Relaxed structures: amorphous SiO2/HfO2 with an oxide layer of 75% La and 25% Sc

Each slab has the added oxide between SiO2 below and HfO2 above. Learned potentials melted, quenched and relaxed it. DFT then relaxed only its middle, for up to 12 steps.

A slab (Hf24La6O108Sc2Si24), relaxed in r2SCAN:
164
Lattice="10.5 0 0 0 10.5 0 0 0 29" pbc="T T F"
O 0.076 7.246 5.049
O 2.615 6.814 5.225
O 3.907 4.44 5.63
O 7.717 6.801 5.579
O 5.443 2.107 5.716
O 1.752 9.341 5.691
O 6.523 4.466 5.767
Si 1.427 7.761 5.801
O 3.986 0.092 5.875
O 5.176 6.732 5.867
Si 9.23 7.217 5.979
Si 3.738 6.014 6.058
O 6.92 10.473 6.061
Si 5.208 3.607 6.193
O 9.103 8.836 6.164
Si 6.545 5.991 6.334
Si 5.449 0.635 6.395
Si 2.524 10.424 6.623
O 1.488 1.186 6.849
Si 8.323 10.082 6.832
O 9.348 0.839 7.034
O 9.539 5.99 7.023
O 10.342 3.313 7.063
O 1.266 7.563 7.418
Si 0.108 1.765 7.543
O 3.376 6.123 7.643
O 5.057 3.62 7.809
Si 10.142 4.735 7.843
O 5.37 0.556 8.015
O 6.45 5.825 7.985
O 2.964 9.984 8.142
O 7.96 9.428 8.258
Si 2.001 6.512 8.414
O 1.083 5.178 8.454
Si 5.653 4.68 8.872
Si 4.172 0.146 9.02
O 9.3 4.312 9.145
O 0.212 1.979 9.152
O 4.199 4.791 9.714
O 3.687 1.451 9.778
O 2.388 6.961 9.884
Si 8.062 9.66 9.915
O 5.04 7.082 10.014
Si 10.102 3.227 10.083
O 6.651 4.282 10.086
O 4.691 9.596 10.225
Si 3.744 6.195 10.329
O 7.375 0.59 10.427
O 7.101 8.536 10.63
O 9.508 9.556 10.611
Si 5.528 8.372 10.864
O 8.945 2.582 10.95
O 0.734 3.888 10.974
La 2.548 2.541 11.316
Si 7.931 1.558 11.606
Si 7.079 4.323 11.645
O 1.224 0.816 11.722
O 3.463 5.935 11.886
O 8.399 5.028 12.127
O 6.853 2.711 12.206
O 5.259 7.735 12.425
Hf 10.338 10.204 12.408
O 5.864 5.04 12.566
O 8.714 0.777 12.779
Si 4.764 6.22 12.812
La 10.181 5.893 13.366
O 3.67 3.207 13.537
O 9.659 8.429 13.57
O 6.439 9.941 13.728
O 1.459 4.532 13.773
O 4.053 5.801 14.237
O 0.869 10.481 14.243
Si 2.931 4.415 14.331
La 5.805 3.093 14.488
Sc 7.87 8.797 14.521
O 1.276 7.138 14.829
Si 5.97 0.135 15.094
O 4.681 1.081 15.061
O 7.238 7.052 15.102
Sc 0.563 8.867 15.348
O 7.254 1.26 15.426
O 9.034 5.186 15.398
La 2.033 1.281 15.679
O 3.036 4.211 15.921
O 9.18 9.836 15.912
O 9.83 1.978 16.025
O 6.417 4.657 16.003
Si 7.628 5.77 15.968
Si 8.675 0.911 16.222
La 3.032 6.932 16.202
O 2.485 9.44 16.159
O 6.265 9.512 16.197
La 9.947 4.065 17.4
O 1.468 2.79 17.642
O 7.781 5.892 17.624
O 1.449 5.621 17.732
O 0.726 8.194 17.661
O 8.262 0.594 17.804
O 0.996 0.261 17.926
O 4.623 3.006 17.857
O 7.845 3.152 17.885
O 4.467 5.596 17.91
O 4.409 8.232 17.861
O 4.402 0.26 18.009
O 7.979 8.507 18.099
Hf 2.9 4.152 18.196
Hf 6.218 4.246 18.225
Hf 6.105 9.418 18.24
Hf 2.724 9.529 18.242
Hf 9.741 9.476 18.352
Hf 1.076 1.666 19.442
Hf 0.926 6.779 19.375
Hf 8.029 6.935 19.448
Hf 4.569 1.658 19.473
Hf 8.073 1.831 19.471
O 9.888 2.749 19.462
Hf 4.443 6.871 19.48
O 2.629 7.974 19.554
O 2.837 2.78 19.74
O 9.733 5.553 19.706
O 6.164 7.983 19.695
O 6.341 0.268 19.794
O 6.256 2.821 19.782
O 9.796 8.056 19.781
O 2.722 0.238 19.92
O 9.752 0.259 19.923
O 2.775 5.444 19.907
O 6.316 5.493 19.853
O 1.026 6.633 21.546
O 4.509 6.634 21.547
O 8.02 6.627 21.544
O 1.023 1.386 21.565
O 4.514 1.385 21.564
O 8.02 1.381 21.562
O 8.021 4.099 21.748
O 1.024 9.358 21.748
O 4.52 9.358 21.748
O 8.021 9.354 21.741
O 1.021 4.104 21.758
O 4.521 4.104 21.758
Hf 2.771 5.221 22.036
Hf 6.272 5.215 22.032
Hf 9.771 5.215 22.031
Hf 2.771 10.477 22.045
Hf 6.272 10.471 22.04
Hf 9.773 10.471 22.041
Hf 8.021 2.632 23.148
Hf 1.023 7.881 23.132
Hf 4.52 7.883 23.133
Hf 8.022 7.88 23.127
Hf 1.021 2.634 23.152
Hf 4.521 2.635 23.151
O 2.77 1.339 23.527
O 6.272 1.336 23.518
O 9.771 1.334 23.52
O 2.77 6.588 23.511
O 6.27 6.587 23.498
O 9.773 6.584 23.499
O 2.771 3.783 23.571
O 6.274 3.781 23.57
O 9.768 3.779 23.569
O 2.772 9.031 23.564
O 6.274 9.027 23.559
O 9.77 9.024 23.557

A slab (Hf24La6O108Sc2Si24), relaxed in r2SCAN:
164
Lattice="10.5 0 0 0 10.5 0 0 0 29" pbc="T T F"
O 3.287 2.171 5.129
O 3.533 9.895 5.073
O 1.272 0.677 5.162
O 3.229 7.18 5.422
O 9.991 2.781 5.516
O 2.45 4.68 5.639
Si 2.821 0.724 5.676
O 5.011 3.895 5.816
O 9.232 0.253 5.865
Si 0.002 1.269 5.923
O 7.404 2.807 5.972
Si 3.462 3.5 6.036
Si 3.416 8.642 6.103
Si 2.376 6.126 6.334
Si 8.826 3.444 6.444
O 8.62 5.064 6.542
O 0.836 6.633 6.496
Si 6.089 3.212 6.82
O 1.993 8.897 6.899
O 4.726 8.61 7.037
O 7.237 9.408 6.99
O 6.768 6.92 7.236
Si 8.752 9.887 7.164
O 3.221 0.674 7.282
O 9.786 8.64 7.337
Si 0.744 7.982 7.426
O 0.48 1.343 7.482
O 5.498 1.942 7.642
O 3.233 3.182 7.635
Si 7.53 5.58 7.658
Si 6.188 8.374 7.654
O 3.021 6.167 7.849
O 6.457 4.384 7.871
O 9.069 2.975 7.986
Si 3.953 1.817 8.184
O 8.807 0.345 8.484
Si 9.789 1.639 8.543
O 8.377 5.894 8.986
O 1.038 7.487 8.973
O 6.216 8.559 9.239
Si 2.53 6.812 9.282
O 3.768 1.571 9.735
O 3.485 7.997 9.847
O 10.374 1.827 10.014
O 6.019 6.254 10.543
O 2.29 5.825 10.552
Si 6.473 7.825 10.645
La 9.499 6.296 10.8
O 6.37 3.606 11.056
O 5.802 0.964 11.252
Si 4.128 1.11 11.253
O 7.902 8.174 11.289
Si 3.791 8.582 11.345
Si 9.833 2.346 11.441
O 3.425 10.137 11.474
O 8.284 1.785 11.593
O 9.96 3.937 11.605
Si 6.37 5.119 11.663
O 5.383 8.524 11.662
Si 6.712 2.228 11.855
Si 2.182 6.191 12.181
O 7.814 5.518 12.292
O 3.662 2.114 12.377
O 3.011 7.616 12.412
O 0.639 6.543 12.526
O 0.317 1.705 12.59
O 5.434 5.213 12.972
O 2.54 4.954 13.136
La 7.337 9.879 13.103
O 6.409 2.188 13.417
O 9.32 0.027 13.848
La 0.245 4.388 13.847
Si 0.134 0.918 14.034
La 4.306 3.459 14.108
Sc 7.063 5.896 14.243
O 6.571 7.928 14.223
O 1.317 0.068 14.801
O 8.959 5.46 14.762
O 0.165 2.237 15.056
O 6.322 4.258 15.323
La 1.774 8.261 15.458
O 7.178 10.108 15.647
O 0.886 6.041 15.673
O 8.013 2.129 15.909
O 4.003 5.531 16.001
Hf 6.135 8.372 16.11
O 4.118 8.831 16.109
Si 6.722 3.015 16.263
O 7.092 6.468 16.295
O 9.969 8.213 16.275
O 5.353 2.198 16.398
Si 8.12 0.636 16.491
Hf 9.515 6.249 16.52
O 9.697 0.25 16.724
Hf 1.05 1.366 16.744
O 2.596 2.644 16.676
Hf 5.51 5.405 17.234
La 2.203 4.985 17.388
O 10.125 4.54 17.497
O 7.048 3.842 17.65
O 2.246 0.021 17.695
O 7.382 8.349 17.788
O 5.128 7.338 17.892
O 2.174 7.521 17.885
O 4.932 0.173 18.146
O 7.716 0.435 18.059
Hf 4.085 2.079 18.101
Hf 9.259 9.107 18.064
Hf 3.797 8.96 18.212
O 4.296 4.086 18.291
O 9.821 7.156 18.524
O 0.567 2.055 18.627
O 0.236 9.387 19.345
Hf 10.128 3.873 19.367
O 6.128 5.618 19.413
O 5.819 2.107 19.528
Hf 6.668 7.539 19.503
Hf 6.424 0.203 19.583
O 1.191 5.394 19.622
Hf 1.02 7.456 19.581
Sc 1.533 0.431 19.693
Hf 6.896 3.784 19.685
O 5.38 8.973 19.777
O 3.072 1.823 19.853
O 8.572 2.496 19.902
O 8.62 5.167 19.938
O 2.7 9.033 19.957
O 8.071 9.098 19.984
O 4.837 0.306 21.519
O 10.089 0.297 21.533
O 4.838 3.804 21.52
O 10.091 3.798 21.536
O 4.839 7.305 21.516
O 10.09 7.3 21.536
O 2.31 0.301 21.714
O 7.563 0.31 21.726
O 2.313 3.804 21.718
O 7.564 3.807 21.724
O 2.31 7.303 21.713
O 7.566 7.308 21.725
Hf 3.43 2.053 22
Hf 8.681 2.056 22.02
Hf 3.429 5.555 22
Hf 8.681 5.556 22.02
Hf 3.429 9.053 21.998
Hf 8.681 9.059 22.019
Hf 0.848 0.299 23.113
Hf 6.089 0.309 23.108
Hf 0.85 3.8 23.115
Hf 6.091 3.807 23.107
Hf 0.849 7.301 23.115
Hf 6.091 7.308 23.105
O 2 2.05 23.532
O 4.799 2.06 23.476
O 7.241 2.06 23.542
O 10.058 2.05 23.489
O 10.053 5.549 23.493
O 1.996 5.555 23.532
O 4.798 5.561 23.474
O 7.238 5.558 23.537
O 1.998 9.048 23.532
O 4.798 9.058 23.472
O 7.238 9.059 23.538
O 10.054 9.057 23.492

A slab (Hf24La6O108Sc2Si24), relaxed in r2SCAN:
164
Lattice="10.5 0 0 0 10.5 0 0 0 29" pbc="T T F"
O 6.418 1.572 5.117
O 6.151 4.342 5.143
O 4.098 6.416 5.118
O 1.29 6.825 5.163
O 8.534 3.008 5.29
O 9.166 7.465 5.263
O 7.341 9.453 5.424
O 0.769 2.7 5.689
Si 6.956 3.012 5.687
O 6.619 6.899 5.694
O 4.811 10.078 5.682
O 10.021 4.987 5.752
Si 5.498 5.743 5.751
Si 6.309 0.128 5.877
Si 10.364 6.546 5.893
Si 2.75 7.057 5.857
Si 7.791 7.989 5.977
O 2.642 0.963 6.147
Si 9.867 3.431 6.098
O 2.774 8.665 6.088
Si 3.431 10.082 6.511
Si 2.055 2.389 6.645
O 3.116 3.634 6.666
O 6.863 2.955 7.32
O 5.06 5.32 7.257
O 2.64 6.227 7.251
O 6.517 0.387 7.462
O 10.346 6.828 7.504
Si 3.524 4.917 7.61
O 8.091 8.083 7.585
O 9.66 3.035 7.673
O 3.594 10.123 8.117
O 1.585 2.335 8.204
Si 6.589 1.735 8.347
Si 9.029 7.041 8.424
O 8.13 5.674 8.598
Si 0.222 2.822 8.898
O 5.128 1.889 9.059
O 3.185 4.642 9.159
O 7.656 1.634 9.541
Si 3.291 9.415 9.521
O 0.519 4.272 9.585
O 9.708 7.87 9.674
O 4.006 7.961 9.726
O 1.676 9.201 9.653
O 1.517 6.616 9.792
Si 1.886 5.075 10.023
O 10.368 1.786 10.075
Si 7.434 5.709 10.157
Si 0.762 7.965 10.179
O 6.441 7.055 10.274
Si 4.566 1.414 10.507
O 4.017 10.378 10.581
O 6.506 4.479 10.71
O 3.307 2.277 10.927
Si 4.924 7.337 10.891
Si 7.463 0.985 11.035
O 7.628 9.916 11.037
O 8.571 6.007 11.255
O 4.421 5.875 11.412
O 5.915 1.426 11.517
O 2.005 4.871 11.608
Si 10.242 1.598 11.694
O 0.758 8.023 11.814
O 8.617 1.703 11.976
Si 5.526 4.814 12.022
O 0.401 0.179 12.127
O 4.987 8.162 12.277
O 0.502 2.78 12.494
Sc 2.709 3.141 12.509
La 7.517 8.214 12.452
La 10.29 5.096 12.55
O 4.739 3.644 12.742
Si 0.537 9.26 12.924
O 6.394 5.59 13.165
O 9.619 8.9 13.569
O 1.858 9.195 13.871
O 3.14 1.909 13.996
La 3.288 7.383 13.995
O 6.889 10.405 14.049
La 5.517 1.658 14.198
O 1.712 5.579 14.254
O 9.679 5.156 14.709
O 7.69 7.387 14.804
Hf 6.651 5.795 15.203
Si 0.614 5.33 15.484
La 8.342 9.515 15.466
O 5.909 3.775 15.598
O 5.031 6.901 15.643
La 2.182 1.069 15.746
O 10.456 0.134 16.04
O 4.424 0.297 15.959
O 0.91 3.987 16.363
O 0.702 6.724 16.361
O 6.771 5.641 17.3
Hf 5.403 3.621 17.51
O 6.418 8.977 17.507
O 6.313 1.726 17.612
O 3.748 2.343 17.567
O 3.871 8.69 17.712
Hf 5.123 0.04 17.795
O 9.041 1.907 17.795
O 4.145 5.334 17.791
Hf 5.272 7.133 17.774
O 9.064 8.854 17.761
Hf 10.228 0.202 17.984
O 9.482 5.426 17.963
Sc 10.406 3.514 18.063
Hf 10.443 7.292 18.1
O 1.195 1.53 18.178
O 1.042 9.197 18.441
O 6.699 3.746 19.115
O 1.54 3.849 19.231
Hf 7.934 5.409 19.23
O 1.575 6.876 19.188
Hf 7.685 1.902 19.267
Hf 2.75 2.143 19.277
Hf 2.881 5.328 19.346
O 6.665 7.126 19.338
Hf 2.725 8.696 19.312
Hf 7.691 8.909 19.315
O 6.561 0.101 19.518
O 3.67 0.168 19.508
O 9.132 0.128 19.777
O 4.05 3.644 19.84
O 9.131 3.608 19.804
O 4.049 7.116 19.76
O 9.187 7.207 19.799
O 2.779 1.896 21.425
O 8.029 1.896 21.427
O 2.779 5.398 21.425
O 8.029 5.397 21.427
O 2.779 8.896 21.424
O 8.029 8.894 21.426
O 0.056 1.893 21.627
O 5.308 1.895 21.623
O 0.057 5.393 21.625
O 5.308 5.394 21.622
O 0.057 8.893 21.624
O 5.307 8.895 21.621
Hf 4.196 0.146 21.909
Hf 9.446 0.141 21.912
Hf 4.196 3.646 21.908
Hf 9.444 3.642 21.913
Hf 4.195 7.145 21.907
Hf 9.444 7.142 21.912
Hf 1.532 1.892 23.012
Hf 6.781 1.894 23.012
Hf 1.532 5.392 23.012
Hf 6.782 5.394 23.012
Hf 1.533 8.891 23.011
Hf 6.78 8.894 23.011
O 0.387 0.141 23.437
O 2.829 0.144 23.381
O 5.636 0.145 23.434
O 8.078 0.143 23.384
O 0.387 3.643 23.44
O 2.827 3.644 23.38
O 5.636 3.646 23.436
O 8.077 3.646 23.386
O 0.388 7.142 23.437
O 2.829 7.145 23.383
O 5.637 7.145 23.434
O 8.078 7.145 23.387

A slab (Hf24La6O108Sc2Si24), relaxed in r2SCAN:
164
Lattice="10.5 0 0 0 10.5 0 0 0 29" pbc="T T F"
O 2.559 4.74 5.081
O 4.433 6.752 5.095
O 5.259 4.156 5.151
O 10.474 4.151 5.418
Si 4.066 5.213 5.529
O 2.59 8.597 5.528
O 5.955 1.586 5.636
O 5.133 9.379 5.591
O 7.864 3.404 5.829
O 10.284 9.016 5.806
Si 4.122 8.143 5.934
Si 6.244 3.152 6.015
Si 1.242 4.993 6.033
O 0.971 6.608 6.064
O 7.634 10.082 6.092
Si 6.064 0.06 6.249
Si 1.165 8.214 6.235
Si 9.262 3.897 6.493
Si 8.955 9.348 6.731
O 3.843 5.244 7.128
O 9.126 5.378 7.135
O 8.441 7.936 7.305
O 4.256 7.725 7.532
O 5.896 3.523 7.561
O 1.379 4.453 7.584
O 5.434 0.229 7.749
O 9.848 2.943 7.708
O 1.408 8.662 7.769
O 6.817 6.023 7.909
O 9.446 10.3 7.946
Si 8.358 6.497 7.985
Si 3.867 6.323 8.322
Si 6.134 4.733 8.623
Si 0.545 3.571 8.682
O 2.516 6.598 9.094
Si 1.741 8.026 9.213
Si 5.869 0.127 9.307
Si 8.834 0.404 9.321
O 4.866 5.521 9.336
O 8.328 1.95 9.508
O 8.722 6.497 9.544
O 7.427 10.099 9.488
O 1.069 2.388 9.625
O 5.734 1.669 9.8
O 0.122 4.739 9.751
O 6.864 4.053 9.936
O 0.465 7.488 10.11
O 2.433 9.124 10.083
O 4.976 9.702 10.234
Si 7.019 2.479 10.331
O 10.05 0.373 10.441
Si 10.075 6.128 10.351
Si 0.399 1.728 10.97
O 1.552 1.179 11.927
O 7.083 2.078 11.909
O 10.001 2.733 11.874
O 9.868 6.011 11.94
Si 4.942 9.52 11.867
La 1.406 9.346 12.002
O 4.503 7.989 12.122
O 6.511 9.953 12.281
O 3.88 10.467 12.645
O 7.508 6.853 12.721
Si 7.26 0.738 12.888
O 9.786 8.482 12.873
La 5.439 6.152 12.954
Si 9.074 7.006 12.992
O 8.866 0.834 13.224
O 4.847 3.428 13.265
Si 9.56 2.38 13.444
La 3.108 1.899 13.68
O 8.419 3.394 14.003
O 6.555 1.054 14.332
O 1.457 9.281 14.373
O 0.322 2.34 14.451
Hf 6.341 3.114 14.572
O 9.483 6.724 14.572
O 6.488 5.094 14.89
O 5.188 8.101 14.884
O 7.863 9.057 14.905
Hf 10.039 8.88 14.987
O 3.452 5.824 15.632
Si 6.588 8.371 15.611
O 3.556 0.672 15.749
La 3.065 8.824 15.84
O 9.639 0.155 15.878
O 4.865 3.189 15.996
Sc 7.685 0.452 16.128
La 8.686 5.224 16.191
O 7.519 2.548 16.381
O 6.972 6.994 16.417
O 2.102 3.147 16.476
Sc 5.275 5.352 16.47
O 0.44 8.221 16.617
La 0.082 1.958 16.917
O 6.472 9.37 16.944
Hf 2.352 5.053 17.049
Hf 3.683 2.026 17.18
O 0.443 5.528 17.303
O 6.539 4.65 17.883
O 2.557 7.018 17.851
O 1.963 0.896 17.992
O 8.457 0.976 18.091
O 5.03 6.719 18.214
O 5.383 1.515 18.273
O 3.815 4.284 18.322
O 8.695 6.788 18.283
Hf 6.83 7.714 18.411
Hf 7.24 2.683 18.494
O 9.051 3.753 18.485
Hf 0.452 7.414 18.477
O 4.496 8.974 18.898
Si 3.533 7.633 19.056
O 10.226 9.233 19.173
O 2.117 8.523 19.517
O 7.106 9.279 19.61
Hf 5.284 5.103 19.65
Hf 5.341 0.107 19.762
Hf 8.651 5.279 19.758
Hf 1.639 10.484 19.755
Hf 8.791 10.459 19.79
O 6.885 3.892 20.137
O 6.892 6.481 20.133
O 3.485 0.859 20.229
O 10.491 1.119 20.217
O 7.051 1.253 20.241
O 10.368 6.318 20.165
O 3.743 6.543 20.252
O 1.734 5.213 21.886
O 5.235 5.213 21.886
O 8.737 5.213 21.884
O 1.736 10.462 21.887
O 5.234 10.463 21.887
O 8.737 10.462 21.888
O 1.736 2.487 22.079
O 5.235 2.488 22.081
O 8.733 2.488 22.079
O 1.734 7.739 22.078
O 5.235 7.739 22.081
O 8.735 7.739 22.079
Hf 3.485 1.373 22.37
Hf 6.984 1.373 22.37
Hf 10.483 1.373 22.369
Hf 3.484 6.624 22.368
Hf 6.984 6.624 22.368
Hf 10.484 6.623 22.368
Hf 1.736 3.959 23.468
Hf 5.235 3.96 23.469
Hf 8.735 3.96 23.469
Hf 1.735 9.209 23.47
Hf 5.236 9.21 23.471
Hf 8.736 9.209 23.471
O 3.485 0.003 23.845
O 6.985 0.002 23.844
O 10.486 0.004 23.844
O 3.484 5.253 23.842
O 6.987 5.253 23.842
O 10.484 5.254 23.842
O 3.485 2.812 23.895
O 6.984 2.811 23.897
O 10.484 2.812 23.892
O 3.484 8.061 23.894
O 6.986 8.061 23.896
O 10.485 8.061 23.893

A slab (Hf24La6O108Sc2Si24), relaxed in r2SCAN:
164
Lattice="10.5 0 0 0 10.5 0 0 0 29" pbc="T T F"
O 8.712 0.802 5.072
O 3.571 0.845 5.239
O 0.924 1.578 5.187
O 3.072 6.178 5.228
O 9.361 3.34 5.314
O 2.744 3.464 5.328
O 8.337 8.736 5.514
O 6.132 10.405 5.47
O 0.664 5.128 5.635
Si 9.87 1.815 5.652
O 8.807 6.131 5.724
O 4.128 8.732 5.698
Si 2.43 1.911 5.756
Si 7.721 10.218 5.816
Si 2.249 4.91 5.876
Si 4.583 10.281 5.997
Si 9.651 4.77 6.058
Si 3.612 7.319 6.284
Si 8.448 7.494 6.554
O 4.711 6.505 7.162
O 7.008 7.413 7.248
O 9.931 1.533 7.255
O 2.352 7.602 7.294
O 2.51 1.845 7.383
O 7.852 10.403 7.428
O 2.392 4.998 7.501
O 4.439 0.126 7.6
O 9.295 4.494 7.63
O 9.434 7.773 7.832
O 7.606 2.42 7.924
O 6.715 4.896 8.012
Si 6.062 6.389 8.023
Si 8.604 1.15 8.109
Si 2.115 6.365 8.333
Si 3.667 1.329 8.402
Si 7.96 3.932 8.383
O 4.771 2.489 8.778
O 0.733 6.571 9.133
Si 9.805 7.297 9.32
O 3.222 6.311 9.527
O 5.906 6.937 9.511
O 8.967 0.924 9.633
O 3.364 1.013 9.988
O 8.163 3.815 9.985
O 8.827 6.218 10.004
O 9.603 8.559 10.312
Si 4.505 2.365 10.43
O 3.518 3.544 10.94
Si 8.306 5.061 11.005
Si 3.172 6.875 11.036
Si 9.524 0.824 11.134
Si 6.156 6.94 11.102
O 2.385 8.242 11.123
O 0.55 0.461 11.192
Sc 2.288 10.172 11.254
O 5.651 1.999 11.424
O 7.128 8.173 11.466
O 6.857 5.544 11.553
O 1.022 3.538 11.738
O 4.661 7.051 11.723
Si 8.659 8.672 11.663
O 8.534 10.283 11.93
O 9.226 2.173 12.004
O 2.482 5.752 12.024
Si 2.501 4.098 12.073
O 9.239 4.694 12.253
Si 10.163 3.388 12.625
O 9.423 7.92 12.826
O 3.187 0.049 12.85
La 6.99 1.714 13.412
O 2.928 3.762 13.57
O 5.617 0.04 13.968
O 10.377 3.136 14.166
Si 4.01 10.414 14.205
Si 9.804 8.008 14.438
La 2.97 6.957 14.534
O 0.913 8.1 14.61
O 5.72 3.092 14.752
O 6.359 7.206 14.917
O 3.843 9.034 15.042
O 9.29 6.597 15.071
O 9 9.277 15.083
O 3.534 1.175 15.158
Hf 3.864 3.233 15.254
O 8.12 4.177 15.751
O 3.956 5.135 15.812
O 7.532 1.31 15.877
La 6.361 9.22 16.006
La 10.382 4.531 16.116
Hf 7.51 6.205 16.097
La 9.785 0.631 16.446
O 1.725 6.173 16.352
Hf 6.739 3.043 16.702
O 1.979 3.247 16.991
O 1.444 10.425 16.975
Sc 3.179 0.766 17.147
O 4.647 2.75 17.256
O 6.469 5.006 17.437
O 6.939 7.522 17.505
Hf 2.948 5.055 17.593
O 9.599 6.181 17.678
La 0.957 8.157 17.653
O 4.697 10.027 17.672
O 9.482 9.432 17.936
O 9.957 2.657 18.035
O 4.356 6.239 18.483
O 6.905 2.618 18.658
O 1.747 6.169 18.931
O 3.074 1.272 19.112
Hf 6.509 6.145 19.122
Hf 1.358 2.646 19.167
O 3.039 3.872 19.346
Hf 4.835 2.756 19.429
O 2.722 8.65 19.438
Hf 9.698 6.033 19.629
Hf 4.351 9.839 19.618
Hf 8.731 2.6 19.705
O 8.125 4.791 19.674
O 8.242 0.688 19.797
O 7.996 7.473 19.831
Hf 8.874 9.29 19.8
Hf 3.289 6.848 20
O 0.245 4.237 20.105
O 0.037 8.003 20.095
O 5.243 7.989 20.137
O 5.417 0.958 20.208
O 0.342 1.296 20.164
O 5.53 4.524 20.179
O 4.219 2.722 21.786
O 9.473 2.74 21.785
O 4.224 6.211 21.792
O 9.476 6.239 21.784
O 4.218 9.734 21.795
O 9.47 9.729 21.793
O 1.496 2.733 21.987
O 6.748 2.731 21.973
O 1.503 6.234 21.984
O 6.749 6.227 21.975
O 1.497 9.73 22
O 6.743 9.732 21.989
Hf 0.384 0.983 22.278
Hf 5.627 0.982 22.276
Hf 0.383 4.486 22.271
Hf 5.628 4.477 22.27
Hf 0.383 7.98 22.283
Hf 5.635 7.976 22.273
Hf 2.967 2.729 23.374
Hf 8.212 2.735 23.366
Hf 2.967 6.225 23.377
Hf 8.217 6.23 23.366
Hf 2.968 9.729 23.383
Hf 8.215 9.732 23.374
O 9.503 0.989 23.74
O 4.257 4.468 23.746
O 9.504 4.489 23.736
O 4.259 7.972 23.74
O 9.507 7.981 23.749
O 1.817 0.983 23.808
O 4.258 0.982 23.752
O 7.065 0.988 23.799
O 1.814 4.483 23.804
O 7.062 4.482 23.795
O 1.819 7.975 23.813
O 7.068 7.978 23.797

A slab (Hf24La6O108Sc2Si24), relaxed in r2SCAN:
164
Lattice="10.5 0 0 0 10.5 0 0 0 30" pbc="T T F"
O 4.519 5.859 5.496
O 6.736 7.377 5.635
O 4.384 8.617 5.598
O 4.951 3.143 5.83
O 5.227 0.574 6.032
O 8.844 5.83 5.973
Si 5.155 7.275 6.019
O 8.979 3.137 6.172
O 2.621 10.382 6.285
O 0.638 4.596 6.429
Si 4.517 4.554 6.487
Si 4.161 9.939 6.504
Si 8.043 7.101 6.57
O 9.036 8.365 6.632
O 8.569 0.456 6.678
O 1.422 2.11 6.74
Si 9.541 4.578 6.689
Si 5.426 1.963 6.847
Si 8.461 1.982 7.194
O 3.075 4.313 7.18
Si 1.598 0.597 7.32
Si 1.624 3.633 7.294
O 6.899 2.22 7.413
Si 9.264 9.726 7.468
O 0.322 10.137 7.513
O 5.689 4.797 7.594
O 5.017 7.252 7.645
O 7.51 6.721 8.067
O 4.37 9.854 8.143
O 4.508 1.939 8.201
O 9.303 4.631 8.322
Si 6.006 6.187 8.366
O 9.339 2.092 8.575
O 2.257 0.732 8.799
O 1.1 3.578 8.847
O 8.564 9.489 8.935
Si 3.866 0.668 8.985
Si 10.008 3.449 9.207
O 5.598 6.117 9.948
Si 9.15 9.665 10.469
O 4.19 0.517 10.552
O 7.327 2.126 10.594
O 9.627 0.684 10.789
O 9.707 3.329 10.772
O 4.337 8.363 10.821
O 0.003 8.726 10.768
Si 5.014 6.96 11.25
Si 8.788 2.012 11.27
La 5.622 3.266 11.293
O 7.955 9.292 11.441
Si 3.85 9.734 11.543
O 3.873 5.976 11.918
O 2.27 9.632 11.863
Si 0.946 8.695 12.099
O 6.867 4.725 12.344
O 6.12 7.244 12.373
O 1.548 7.181 12.489
O 8.64 1.999 12.86
O 4.689 9.975 12.891
O 4.928 2.137 13.082
Si 2.77 6.222 13.114
Si 7.004 6.073 13.18
O 8.471 6.767 13.238
O 0.075 9.104 13.403
O 2.035 4.912 13.645
La 8.066 9.309 13.601
Si 4.962 0.764 13.871
O 1.002 1.843 13.897
La 10.32 6.299 14.447
O 3.462 6.955 14.418
Sc 9.586 2.321 14.533
O 6.383 0.399 14.593
O 6.406 5.97 14.679
Sc 1.794 3.238 14.948
O 3.726 0.754 14.967
O 9.014 0.367 15.238
O 10.498 4.198 15.291
La 0.998 10.373 15.405
O 1.283 7.62 15.704
Si 2.767 7.064 15.947
O 8.407 7.831 15.856
O 8.195 2.829 15.964
Hf 7.361 1.126 16.317
O 0.656 1.926 16.342
Si 3.913 1.304 16.523
O 3.36 2.853 16.488
La 5.991 6.96 16.557
O 2.86 5.598 16.694
O 3.737 8.092 16.763
O 5.464 1.313 16.897
Si 8.672 8.649 17.207
O 2.999 0.221 17.327
O 10.134 9.305 17.367
O 7.434 9.757 17.395
La 10.068 3.367 17.681
Hf 3.498 4.246 18.117
O 5.432 5.354 18.148
O 7.909 2.216 18.511
O 8.281 7.735 18.537
O 8.438 5.045 18.556
Hf 3.437 9.18 18.654
O 1.83 3.343 18.798
O 5.284 8.02 18.784
O 1.673 8.064 18.758
O 4.967 2.996 18.876
Hf 6.799 4.019 19.027
O 10.436 1.146 19.091
Hf 0.246 9.586 19.285
O 4.884 10.432 19.354
Hf 6.808 9.425 19.457
O 3.301 5.596 19.776
O 8.804 9.987 19.808
O 2.046 10.449 19.825
O 0.001 5.656 20.048
Hf 8.659 6.451 20.13
Hf 1.531 1.925 20.228
Hf 8.63 1.457 20.291
Hf 1.615 6.75 20.301
Hf 5.067 6.656 20.258
Hf 5.163 1.632 20.372
O 6.789 5.498 20.448
O 6.833 0.445 20.726
O 3.462 8.013 20.728
O 10.435 8.129 20.739
O 6.876 2.89 20.774
O 6.864 7.977 20.808
O 3.386 2.501 20.878
O 10.255 2.751 20.867
O 1.619 1.577 22.448
O 5.111 1.575 22.449
O 8.606 1.575 22.45
O 1.615 6.833 22.423
O 5.108 6.828 22.427
O 8.607 6.83 22.424
O 1.615 4.103 22.633
O 5.111 4.101 22.643
O 8.611 4.1 22.639
O 1.617 9.36 22.621
O 5.12 9.358 22.624
O 8.615 9.358 22.622
Hf 3.362 2.985 22.935
Hf 6.86 2.987 22.936
Hf 10.364 2.989 22.93
Hf 3.367 8.241 22.903
Hf 6.866 8.24 22.905
Hf 10.366 8.243 22.901
Hf 1.618 0.319 24.025
Hf 5.118 0.319 24.028
Hf 8.616 0.319 24.027
Hf 1.614 5.581 24.012
Hf 5.111 5.581 24.019
Hf 8.612 5.581 24.014
O 3.364 1.613 24.41
O 6.86 1.615 24.411
O 10.365 1.614 24.4
O 10.365 4.434 24.448
O 3.36 6.873 24.38
O 6.86 6.873 24.382
O 10.362 6.873 24.373
O 3.369 9.669 24.439
O 6.87 9.67 24.445
O 10.367 9.671 24.439
O 3.359 4.431 24.455
O 6.863 4.434 24.454
